Relaxed structures from a DFT study of these cases:
- a Zn vacancy with added 2 H near the interface of amorphous Al2O3 on amorphous InGaZn4O7
- a Zn vacancy near the interface of amorphous Al2O3 on amorphous InGaZn4O7

They can include metastable forms and reference structures, such as a clean host or a free molecule. Learned potentials proposed many of the starting structures, and made any amorphous part.

A periodic cell (Al52Ga11H2In11O155Zn43), relaxed in r2SCAN:
274
Lattice="11 0 0 0 11 0 0 0 25.5228" pbc="T T T"
O 2.173 0.32 -0.002
Zn 3.562 4.393 0.05
Al 3.615 1.351 0.056
Zn 0.548 1.327 0.198
O 5.515 3.889 0.175
O 8.558 7.746 0.169
Al 10.675 4.577 0.355
Zn 2.242 6.962 0.38
Zn 5.081 8.628 0.382
Ga 6.641 0.495 0.514
Zn 10.512 7.906 0.457
O 6.998 9.725 0.578
In 7.556 5.807 0.67
O 3.201 8.836 0.794
Zn 8.621 2.293 1.43
O 2.992 5.597 1.446
O 6.003 7.19 1.427
O 3.958 1.864 1.714
O 10.426 1.547 1.832
O 6.874 1.357 2.123
O 7.765 3.969 2.075
O 10.852 4.464 2.145
O 0.867 7.596 2.099
In 7.744 8.44 2.115
In 5.705 3.187 2.278
Zn 4.462 6.511 2.393
Zn 1.35 5.696 2.585
O 8.681 6.586 2.566
Zn 2.364 8.882 2.639
Zn 10.741 10.88 2.788
O 9.545 9.36 2.917
O 1.684 10.664 3.042
Ga 3.056 0.939 3.063
Zn 0.34 2.762 3.161
O 4.891 4.874 3.332
Zn 10.476 7.682 3.55
O 3.802 7.899 3.633
O 6.947 9.573 3.641
In 8.949 4.809 3.65
Zn 6.317 0.608 3.847
O 2.166 2.422 3.807
O 4.412 10.969 3.827
O 5.486 2.501 4.394
O 1.977 5.447 4.439
Zn 5.27 8.945 4.45
Ga 8.655 10.009 4.568
O 10.208 3.335 4.708
In 3.449 3.826 4.664
O 10.296 0.148 4.777
Zn 5.758 5.746 4.846
O 0.924 8.354 4.855
O 9.98 6.259 5.032
Zn 2.605 7.288 5.082
Zn 1.023 10.3 5.237
O 7.684 0.423 5.34
O 7.581 5.006 5.303
O 6.373 7.371 5.595
Zn 4.339 0.528 5.701
In 0.407 4.801 5.73
O 8.949 8.599 5.701
Zn 9.452 1.571 5.879
Ga 8.149 6.854 5.945
O 4.666 4.643 6.101
O 2.478 0.238 6.166
In 6.47 3.233 6.189
O 5.092 9.753 6.216
O 1.873 3.567 6.641
In 10.742 7.935 6.62
O 3.28 7.727 6.83
Zn 6.699 10.763 6.912
O 5.453 1.438 7.046
Zn 1.563 1.642 7.015
O 8.221 2.44 7.13
Zn 5.393 8.146 7.256
O 0.635 6.143 7.414
O 0.8 9.505 7.414
Zn 2.871 9.602 7.371
O 10.743 1.459 7.565
O 8.895 6.97 7.736
Zn 4.69 5.105 7.973
O 6.242 4 8.242
Zn 2.397 6.793 8.228
O 6.828 9.578 8.432
Zn 9.739 2.826 8.514
Ga 2.017 3.84 8.498
O 5.55 6.748 8.537
Zn 4.287 1.183 8.568
Zn 0.056 10.815 8.595
Zn 7.03 2.302 8.769
Zn 10.236 5.654 8.777
O 2.628 2.131 8.871
O 3.894 10.289 8.908
Zn 7.239 5.55 9.007
O 3.129 5.136 9.149
O 8.817 4.423 9.272
O 0.43 3.979 9.377
In 8.334 8.439 9.352
O 9.598 10.074 9.74
O 2.206 7.785 9.818
O 5.731 1.369 9.945
Zn 5.709 10.201 10.024
O 8.604 1.994 10.062
O 1.241 0.001 10.186
O 10.393 6.939 10.342
O 7.49 6.937 10.436
Zn 5.545 7.261 10.412
In 2.874 9.601 10.658
Ga 8.6 0.331 10.825
H 9.858 6.339 10.942
In 2.223 1.713 10.957
Ga 8.479 3.662 11.069
Ga 1.075 7.239 11.115
Zn 3.501 5.101 11.232
O 4.759 8.821 11.247
O 6.658 3.929 11.302
Zn 0.481 4.327 11.337
O 7.232 10.244 11.266
Ga 5.476 2.493 11.375
Zn 10.93 10.154 11.38
O 3.761 3.186 11.509
O 3.485 0.285 11.82
O 9.692 4.866 11.763
O 1.719 5.755 12.046
O 4.952 6.124 11.969
O 1.11 8.817 12.041
O 9.781 0.395 12.231
O 0.768 2.607 12.152
Zn 6.604 5.389 12.692
H 8.961 7.718 12.806
O 8.452 2.621 12.856
O 9.26 8.646 12.871
Zn 4.725 7.811 12.998
Zn 7.549 9.603 13.029
O 5.673 1.614 13.094
Ga 10.188 2.016 13.14
Al 4.143 0.55 13.407
Zn 9.68 5.338 13.655
O 8.021 6.26 13.676
Zn 0.009 8.628 13.711
O 2.974 7.558 13.855
Zn 4.323 3.315 14.016
Al 1.986 6.083 14.034
Ga 7.114 2.461 14.104
Zn 1.586 2.694 14.141
O 6.301 8.322 14.138
O 2.72 4.446 14.214
O 0.203 6.712 14.197
O 3.226 1.702 14.261
O 10.521 3.77 14.343
O 6.181 4.103 14.292
O 4.213 10.007 14.339
O 0.191 1.282 14.441
O 7.155 10.649 14.625
O 1.234 9.667 14.823
Al 2.845 8.941 14.933
Al 7.559 7.318 15.01
Al 5.744 9.772 15.296
Al 0.349 0.021 15.567
O 7.793 1.9 15.749
O 9.039 7.814 15.89
O 9.697 10.424 15.945
Al 8.11 0.19 15.972
Al 5.882 4.788 16.032
O 4.326 5.714 16
O 1.78 6.014 15.959
Al 0.139 6.731 16.034
O 4.588 3.267 16.137
Al 10.734 3.79 16.072
Al 2.945 4.451 16.13
O 1.477 3.265 16.239
O 6.795 6.386 16.267
O 5.297 0.166 16.575
O 10.085 5.423 16.579
O 3.179 8.429 16.577
O 6.357 8.911 16.722
O 7.384 4.163 16.959
Al 9.726 8.981 16.983
O 0.889 0.54 17.076
Al 4.823 1.805 17.096
O 0.331 8.213 17.055
O 9.846 2.87 17.223
Al 3.51 6.497 17.416
Al 1.598 2.014 17.52
Al 7.957 2.547 17.512
Al 8.52 5.394 17.522
O 7.726 0.028 17.722
Al 6.408 7.471 17.82
Al 1.92 8.665 17.824
O 3.27 1.554 17.932
O 3.048 4.738 17.92
Al 6.07 10.264 17.998
O 6.156 2.344 18.195
O 5.011 6.565 18.451
O 7.77 6.613 18.586
O 2.413 7.209 18.625
O 9.471 9.443 18.678
O 2.216 10.045 18.841
O 1.082 2.953 18.919
O 8.778 1.916 19.087
Al 10.189 3.09 19.089
O 9.156 4.584 19.076
O 5.972 8.834 19.097
Al 8.931 0.155 19.243
Al 3.317 0.363 19.25
O 5.077 0.15 19.339
Al 2.495 4.191 19.478
Al 5.733 3.098 19.715
O 3.93 3.11 20.099
O 6.446 4.691 20.057
O 1.125 5.302 20.072
Al 5.184 5.931 20.091
O 0.721 8.418 20.148
Al 9.994 8.507 20.069
Al 8.181 5.625 20.151
O 10.666 0.263 20.267
Al 2.014 6.969 20.337
Al 1.174 10.152 20.423
O 9.345 6.988 20.474
O 3.558 5.582 20.641
Al 5.027 8.646 20.583
O 7.746 10.818 20.56
O 2.435 0.433 20.794
Al 6.093 0.351 20.876
O 10.519 3.041 20.938
O 3.297 8.341 20.988
O 5.896 2.078 21.151
O 5.844 7.159 21.199
Al 0.558 4.37 21.428
O 9.509 9.19 21.648
Al 10.733 1.442 21.67
O 5.288 9.988 21.672
Al 4.245 2.635 21.846
O 8.361 5.547 22.028
O 2.175 3.764 22.051
O 1.82 6.643 22.149
Al 9.021 7.296 22.195
Al 8.399 10.489 22.23
O 0.945 10.067 22.366
O 9.226 1.135 22.528
Al 3.273 5.338 22.515
Al 2.341 0.321 22.587
O 3.952 1.151 22.775
O 4.703 4.085 22.818
Al 2.961 8.072 22.761
O 1.056 1.618 22.942
O 6.829 0.326 23
O 10.776 4.815 22.972
O 7.624 7.937 23.01
Al 5.964 7.218 23.091
O 4.199 6.829 23.17
Al 8.944 4.582 23.346
O 10.427 7.496 23.285
O 7.542 3.379 23.403
Al 10.61 9.312 23.384
Al 5.06 10.566 23.397
O 3.248 9.848 23.501
Al 7.892 1.661 23.559
Al 0.808 6.358 23.67
Al 1.637 3.264 23.782
O 8.957 9.95 23.9
Al 6.03 4.216 24.003
O 2.269 5.091 24.099
O 5.745 8.866 24.099
O 6.528 5.878 24.213
O 1.929 7.865 24.241
Al 7.696 8.886 24.558
O 3.017 2.737 24.768
Al 2.115 9.57 25.027
O 5.043 0.415 25.092
O 0.388 3.158 25.113
O 9.066 4.727 25.132
O 0.29 9.543 25.099
O 8.014 1.474 25.284
O 0.333 6.145 25.439

A periodic cell (Al52Ga11H2In11O155Zn43, charge +1, net moment 1 μB), relaxed in r2SCAN:
274
Lattice="11 0 0 0 11 0 0 0 25.5228" pbc="T T T"
O 2.187 0.322 0.019
Al 3.627 1.357 0.044
Zn 3.579 4.393 0.04
Zn 0.556 1.327 0.177
O 5.53 3.896 0.168
O 8.566 7.751 0.181
Zn 2.278 6.946 0.345
Al 10.687 4.582 0.351
Zn 10.528 7.906 0.419
Zn 5.098 8.639 0.384
Ga 6.654 0.503 0.512
In 7.561 5.815 0.649
O 7.011 9.732 0.591
O 3.217 8.834 0.79
Zn 8.627 2.316 1.413
O 3.009 5.598 1.443
O 6.026 7.196 1.437
O 3.971 1.881 1.703
O 10.431 1.562 1.824
O 6.886 1.365 2.126
O 7.771 3.995 2.065
O 10.861 4.475 2.145
O 0.881 7.602 2.091
In 7.755 8.448 2.123
In 5.718 3.197 2.264
Zn 4.477 6.513 2.384
Zn 1.367 5.704 2.571
O 8.73 6.614 2.6
Zn 2.376 8.878 2.617
Zn 10.698 10.894 2.756
Ga 3.067 0.955 3.034
O 9.548 9.356 2.971
O 1.678 10.679 3.023
Zn 0.346 2.776 3.154
O 4.898 4.877 3.329
Zn 10.484 7.657 3.498
In 8.953 4.816 3.645
O 3.813 7.9 3.628
O 6.965 9.566 3.672
Zn 6.32 0.608 3.845
O 2.17 2.418 3.812
O 4.403 10.975 3.825
O 5.494 2.503 4.377
O 1.969 5.462 4.443
Zn 5.279 8.939 4.446
Ga 8.667 10.003 4.615
O 10.215 3.367 4.704
In 3.45 3.838 4.651
O 10.304 0.158 4.782
Zn 5.773 5.742 4.841
O 0.98 8.396 4.83
Zn 1.102 10.361 5.044
O 9.972 6.327 5.076
Zn 2.65 7.284 5.09
O 7.594 5.005 5.303
O 7.68 0.423 5.361
O 6.386 7.371 5.601
Zn 4.293 0.496 5.701
In 0.403 4.814 5.734
Zn 9.449 1.556 5.903
Ga 8.166 6.865 5.934
O 8.939 8.657 5.864
O 4.657 4.663 6.091
O 2.433 0.19 6.186
In 6.46 3.205 6.16
O 5.054 9.726 6.216
O 1.849 3.559 6.648
In 10.818 7.987 6.551
O 3.312 7.671 6.863
Zn 6.649 10.758 6.897
O 5.414 1.421 7.028
Zn 1.539 1.63 7.005
O 8.224 2.454 7.134
Zn 5.389 8.113 7.258
O 0.588 6.171 7.413
Zn 2.856 9.565 7.397
O 10.728 1.431 7.584
O 0.85 9.352 7.648
O 8.709 6.868 7.801
Zn 4.677 5.098 7.972
O 6.219 3.966 8.187
Zn 2.335 6.794 8.248
O 6.761 9.57 8.428
Zn 9.734 2.823 8.529
Ga 2.014 3.812 8.506
Zn 4.265 1.167 8.569
O 5.68 6.708 8.577
Zn 0.082 10.806 8.621
Zn 7.309 5.527 8.714
Zn 7.016 2.291 8.759
Zn 10.257 5.649 8.798
O 2.591 2.093 8.871
O 3.877 10.275 8.925
O 3.126 5.119 9.133
In 8.358 8.51 9.175
O 8.793 4.456 9.288
O 0.415 3.975 9.373
O 9.558 10.108 9.732
O 5.716 1.374 9.931
O 2.336 7.692 9.899
O 8.59 2.021 10.06
Zn 5.687 10.211 10.064
O 1.199 10.976 10.249
O 10.427 6.924 10.357
Zn 5.444 7.227 10.401
O 7.515 7.162 10.548
In 2.856 9.59 10.677
Ga 8.569 0.363 10.833
In 2.199 1.689 10.973
H 9.938 6.272 10.96
Ga 8.438 3.68 11.072
Ga 1.108 7.223 11.138
Zn 3.481 5.082 11.249
O 6.62 3.927 11.315
Zn 0.464 4.312 11.346
O 4.765 8.814 11.252
O 7.188 10.323 11.313
Ga 5.446 2.482 11.374
H 7.947 7.14 11.418
Zn 10.862 10.089 11.415
O 3.73 3.17 11.475
O 9.672 4.887 11.744
O 3.502 0.281 11.814
O 4.94 6.124 11.971
O 1.144 8.812 12.036
O 1.708 5.723 12.068
O 9.771 0.432 12.223
O 0.754 2.607 12.166
O 8.433 2.627 12.847
Zn 6.515 5.311 12.774
O 9.411 8.989 12.791
Zn 4.727 7.829 13.009
Zn 7.569 9.609 13.043
O 5.648 1.628 13.105
Ga 10.175 2.064 13.174
Al 4.137 0.533 13.411
Zn 9.659 5.394 13.634
O 7.984 6.302 13.583
Zn 0.042 8.643 13.736
O 2.975 7.55 13.855
Al 1.984 6.07 14.028
Ga 7.111 2.431 14.112
Zn 1.594 2.686 14.149
Zn 4.324 3.271 14.08
O 6.331 8.358 14.113
O 2.735 4.431 14.209
O 0.187 6.738 14.167
O 3.21 1.667 14.278
O 10.485 3.801 14.329
O 6.188 4.083 14.327
O 4.225 9.991 14.34
O 0.173 1.301 14.458
O 7.16 10.689 14.624
O 1.261 9.686 14.837
Al 2.859 8.93 14.945
Al 7.57 7.321 14.973
Al 5.761 9.796 15.3
Al 0.355 0.032 15.577
O 7.809 1.915 15.757
O 9.069 7.827 15.823
O 1.742 5.995 15.918
O 9.703 10.429 15.947
Al 8.123 0.203 15.98
O 4.318 5.719 15.998
Al 0.116 6.743 16.011
Al 10.728 3.802 16.061
Al 2.927 4.468 16.13
Al 5.88 4.798 16.056
O 1.469 3.269 16.23
O 4.586 3.269 16.154
O 6.789 6.402 16.226
O 5.301 0.17 16.577
O 10.076 5.434 16.566
O 3.184 8.406 16.584
O 6.388 8.924 16.712
O 7.379 4.178 16.982
O 0.331 8.21 17.046
Al 9.725 8.979 16.972
O 0.88 0.554 17.089
Al 4.826 1.807 17.112
O 9.842 2.896 17.225
Al 3.536 6.508 17.431
Al 1.6 2.025 17.522
Al 7.957 2.555 17.523
Al 8.547 5.375 17.543
O 7.731 0.043 17.725
Al 6.426 7.475 17.803
Al 1.918 8.657 17.828
O 3.27 1.558 17.935
O 3.039 4.754 17.913
Al 6.08 10.269 17.999
O 6.162 2.348 18.203
O 5.039 6.552 18.443
O 7.792 6.62 18.562
O 2.426 7.208 18.629
O 9.469 9.443 18.668
O 2.221 10.044 18.833
O 1.088 2.966 18.918
O 8.789 1.922 19.089
Al 10.199 3.094 19.094
O 9.173 4.591 19.094
O 5.969 8.832 19.083
Al 8.94 0.161 19.242
Al 3.321 0.361 19.245
O 5.082 0.153 19.336
Al 2.501 4.2 19.475
Al 5.743 3.109 19.722
O 3.94 3.126 20.094
O 6.462 4.702 20.062
O 1.134 5.308 20.077
Al 5.197 5.938 20.095
O 0.724 8.42 20.138
Al 9.996 8.516 20.065
Al 8.187 5.635 20.156
O 10.671 0.261 20.264
Al 2.02 6.973 20.339
Al 1.181 10.153 20.417
O 9.336 7.004 20.474
O 3.569 5.595 20.64
Al 5.033 8.656 20.579
O 7.751 10.82 20.558
O 2.441 0.438 20.788
Al 6.1 0.36 20.874
O 10.531 3.04 20.942
O 3.302 8.352 20.985
O 5.899 2.084 21.153
O 5.854 7.171 21.198
Al 0.571 4.369 21.427
Al 10.742 1.44 21.669
O 9.521 9.197 21.652
O 5.297 9.995 21.672
Al 4.244 2.646 21.843
O 8.375 5.554 22.032
O 2.19 3.766 22.052
O 1.829 6.652 22.149
Al 9.029 7.303 22.198
Al 8.403 10.493 22.23
O 0.957 10.068 22.36
O 9.235 1.136 22.527
Al 3.285 5.349 22.513
Al 2.351 0.325 22.58
O 3.958 1.159 22.775
O 4.712 4.095 22.815
Al 2.967 8.085 22.756
O 1.064 1.618 22.947
O 6.837 0.332 23.002
O 10.793 4.817 22.973
O 7.634 7.943 23.016
Al 5.972 7.231 23.089
O 4.207 6.844 23.17
Al 8.962 4.582 23.342
O 10.433 7.502 23.292
O 7.555 3.385 23.4
Al 10.617 9.322 23.376
Al 5.071 10.575 23.395
O 3.257 9.858 23.503
Al 7.901 1.667 23.554
Al 0.816 6.362 23.663
Al 1.645 3.27 23.778
O 8.964 9.956 23.904
Al 6.042 4.222 23.993
O 2.284 5.101 24.099
O 5.759 8.877 24.105
O 6.53 5.887 24.212
O 1.933 7.877 24.237
Al 7.705 8.894 24.561
O 3.023 2.742 24.763
Al 2.126 9.576 25.026
O 5.055 0.42 25.093
O 0.397 3.163 25.113
O 9.078 4.735 25.13
O 0.299 9.559 25.096
O 8.024 1.482 25.282
O 0.35 6.148 25.437

A periodic cell (Al52Ga11H2In11O155Zn43, charge +1, net moment 1 μB), relaxed in r2SCAN:
274
Lattice="11 0 0 0 11 0 0 0 25.5228" pbc="T T T"
Zn 3.572 4.387 0.044
O 2.177 0.309 0.053
Al 3.614 1.345 0.077
Zn 0.546 1.316 0.187
O 5.516 3.874 0.176
O 8.562 7.758 0.189
Al 10.674 4.576 0.357
Zn 2.274 6.939 0.351
Zn 10.525 7.903 0.424
Zn 5.092 8.632 0.396
Ga 6.646 0.499 0.512
O 6.999 9.728 0.605
In 7.559 5.819 0.66
O 3.211 8.822 0.801
Zn 8.635 2.289 1.427
O 3.009 5.593 1.45
O 6.026 7.199 1.462
O 3.98 1.845 1.738
O 10.438 1.535 1.847
O 6.896 1.349 2.131
O 7.77 3.975 2.063
O 0.885 7.592 2.092
In 7.767 8.456 2.134
O 10.855 4.461 2.155
In 5.718 3.172 2.272
Zn 4.482 6.489 2.395
Zn 1.366 5.694 2.574
O 8.712 6.605 2.593
Zn 2.386 8.856 2.638
Zn 10.763 10.875 2.795
O 9.573 9.353 2.977
Ga 3.088 0.919 3.084
O 1.711 10.643 3.086
Zn 0.356 2.755 3.162
O 4.881 4.837 3.342
Zn 10.499 7.646 3.513
In 8.963 4.798 3.627
O 3.836 7.883 3.647
O 7.002 9.589 3.704
O 2.177 2.396 3.826
Zn 6.363 0.586 3.853
O 4.445 10.942 3.856
O 5.533 2.449 4.4
O 1.968 5.452 4.444
Zn 5.301 8.926 4.461
Ga 8.72 9.989 4.629
O 10.214 3.332 4.713
In 3.423 3.831 4.676
O 10.345 0.143 4.808
Zn 5.762 5.723 4.838
O 0.977 8.346 4.839
O 9.971 6.285 5.045
Zn 2.653 7.273 5.098
Zn 1.112 10.302 5.189
O 7.584 4.975 5.27
O 7.75 0.42 5.411
O 6.386 7.351 5.581
Zn 4.403 0.51 5.726
In 0.395 4.8 5.736
O 8.966 8.62 5.844
Zn 9.487 1.554 5.903
Ga 8.168 6.834 5.911
In 6.492 3.204 6.146
O 4.677 4.617 6.101
O 2.537 0.223 6.187
O 5.158 9.728 6.244
O 1.875 3.566 6.625
In 10.818 7.93 6.581
O 3.347 7.706 6.857
Zn 1.593 1.635 6.994
Zn 6.755 10.699 6.966
O 5.523 1.397 7.09
O 8.26 2.464 7.138
Zn 5.457 8.114 7.283
O 0.629 6.146 7.402
O 0.851 9.487 7.429
Zn 2.9 9.585 7.403
O 10.759 1.482 7.543
O 8.701 6.796 7.735
Zn 4.69 5.054 7.983
O 6.279 3.979 8.187
Zn 2.375 6.801 8.237
Ga 2.013 3.83 8.486
O 6.898 9.44 8.456
Zn 4.286 1.156 8.587
Zn 9.768 2.838 8.553
O 5.642 6.681 8.563
Zn 0.09 10.828 8.566
Zn 7.333 5.56 8.723
O 2.627 2.12 8.844
Zn 7.011 2.268 8.752
Zn 10.262 5.688 8.901
O 3.958 10.25 8.924
O 3.13 5.125 9.12
O 8.801 4.442 9.295
In 8.592 8.408 9.267
O 0.411 3.981 9.353
O 9.59 10.195 9.7
O 5.718 1.383 9.948
O 2.356 7.722 9.877
O 8.579 2.016 10.043
O 10.402 7.28 9.97
Zn 5.761 10.141 10.023
O 1.286 0.003 10.138
O 7.532 6.987 10.44
Zn 5.455 7.182 10.405
In 2.904 9.581 10.683
Ga 8.584 0.364 10.837
In 2.204 1.72 10.954
Ga 0.939 7.309 10.967
Ga 8.396 3.631 11.091
H 8.139 6.65 11.118
O 4.813 8.792 11.248
O 6.591 3.932 11.319
Zn 0.406 4.359 11.335
Zn 3.396 5.127 11.257
Zn 10.95 10.222 11.338
O 7.2 10.329 11.307
Ga 5.416 2.491 11.382
O 3.706 3.202 11.466
O 9.604 4.849 11.731
O 3.471 0.283 11.822
O 1.603 5.818 11.972
O 4.907 6.114 11.973
O 1.086 8.844 11.978
O 0.732 2.629 12.126
O 9.792 0.422 12.215
Zn 6.489 5.314 12.782
O 8.393 2.586 12.852
H 8.949 7.743 12.88
O 9.23 8.677 12.857
Zn 4.705 7.812 13.019
Zn 7.525 9.633 13.043
O 5.613 1.633 13.11
Ga 10.155 2.044 13.137
Al 4.103 0.549 13.42
Zn 9.642 5.371 13.606
O 7.966 6.287 13.615
Zn 0.006 8.669 13.651
O 2.931 7.571 13.827
Al 1.909 6.109 13.98
Ga 7.073 2.428 14.121
Zn 1.553 2.716 14.118
Zn 4.283 3.302 14.076
O 0.127 6.746 14.14
O 6.282 8.342 14.139
O 2.686 4.474 14.156
O 3.171 1.7 14.261
O 10.468 3.796 14.307
O 6.157 4.088 14.328
O 4.185 10.006 14.345
O 0.148 1.315 14.447
O 7.12 10.682 14.629
O 1.211 9.686 14.8
Al 2.813 8.938 14.931
Al 7.533 7.323 15
Al 5.718 9.787 15.306
Al 0.32 0.034 15.554
O 7.77 1.91 15.764
O 1.686 6.012 15.883
O 9.036 7.811 15.864
O 9.669 10.43 15.941
Al 8.085 0.199 15.984
Al 10.696 3.807 16.046
O 4.283 5.733 15.988
Al 0.054 6.762 15.984
O 4.561 3.279 16.149
Al 2.865 4.515 16.1
Al 5.842 4.795 16.062
O 1.442 3.284 16.207
O 6.758 6.396 16.248
O 10.037 5.431 16.548
O 5.273 0.171 16.582
O 3.149 8.416 16.571
O 6.357 8.922 16.721
O 7.349 4.176 16.983
O 0.306 8.218 17.04
Al 9.702 8.987 16.979
O 0.869 0.555 17.06
Al 4.802 1.816 17.108
O 9.82 2.892 17.213
Al 3.522 6.518 17.435
Al 1.581 2.03 17.494
Al 7.935 2.557 17.522
Al 8.513 5.382 17.535
O 7.705 0.036 17.732
Al 6.405 7.476 17.818
Al 1.89 8.66 17.822
O 3.246 1.563 17.929
O 2.998 4.773 17.892
Al 6.051 10.269 18.005
O 6.136 2.348 18.206
O 5.02 6.547 18.45
O 7.77 6.62 18.575
O 2.413 7.22 18.633
O 9.451 9.446 18.676
O 2.189 10.049 18.829
O 1.068 2.967 18.895
O 8.773 1.922 19.085
Al 10.183 3.094 19.084
O 9.154 4.591 19.085
O 5.946 8.832 19.093
Al 8.916 0.161 19.247
Al 3.291 0.365 19.24
O 5.052 0.15 19.341
Al 2.474 4.197 19.449
Al 5.718 3.112 19.724
O 3.913 3.137 20.086
O 6.445 4.701 20.069
O 1.127 5.3 20.083
Al 5.184 5.941 20.105
O 0.707 8.416 20.145
Al 9.979 8.514 20.069
Al 8.175 5.63 20.157
O 10.651 0.258 20.268
Al 2.011 6.972 20.344
Al 1.161 10.15 20.419
O 9.324 6.999 20.479
O 3.556 5.604 20.649
Al 5.014 8.659 20.592
O 7.727 10.827 20.564
O 2.419 0.439 20.788
Al 6.072 0.364 20.874
O 10.528 3.035 20.935
O 3.284 8.356 20.995
O 5.864 2.087 21.154
O 5.839 7.175 21.209
Al 0.569 4.357 21.433
Al 10.727 1.437 21.671
O 9.498 9.194 21.655
O 5.28 9.999 21.682
Al 4.203 2.654 21.843
O 8.363 5.548 22.037
O 2.19 3.75 22.066
O 1.816 6.646 22.157
Al 9.014 7.299 22.203
Al 8.384 10.496 22.233
O 0.941 10.064 22.362
O 9.219 1.137 22.529
Al 3.275 5.349 22.521
Al 2.334 0.321 22.582
O 3.935 1.162 22.779
O 4.697 4.095 22.824
Al 2.95 8.084 22.765
O 6.821 0.336 23.013
O 1.046 1.612 22.956
O 10.786 4.807 22.977
O 7.622 7.93 23.031
Al 5.957 7.228 23.102
O 4.192 6.846 23.181
Al 8.952 4.578 23.346
O 10.421 7.499 23.297
O 7.544 3.384 23.409
Al 10.602 9.32 23.38
Al 5.054 10.581 23.403
O 3.24 9.859 23.514
Al 7.89 1.667 23.562
Al 0.803 6.357 23.67
Al 1.633 3.259 23.793
O 8.949 9.956 23.906
Al 6.028 4.216 24.003
O 2.273 5.092 24.108
O 5.748 8.878 24.115
O 6.508 5.883 24.231
O 1.92 7.872 24.247
Al 7.694 8.892 24.568
O 3 2.728 24.796
Al 2.116 9.571 25.04
O 5.043 0.421 25.102
O 0.377 3.152 25.122
O 9.068 4.739 25.133
O 0.287 9.558 25.099
O 8.021 1.476 25.288
O 0.34 6.141 25.445
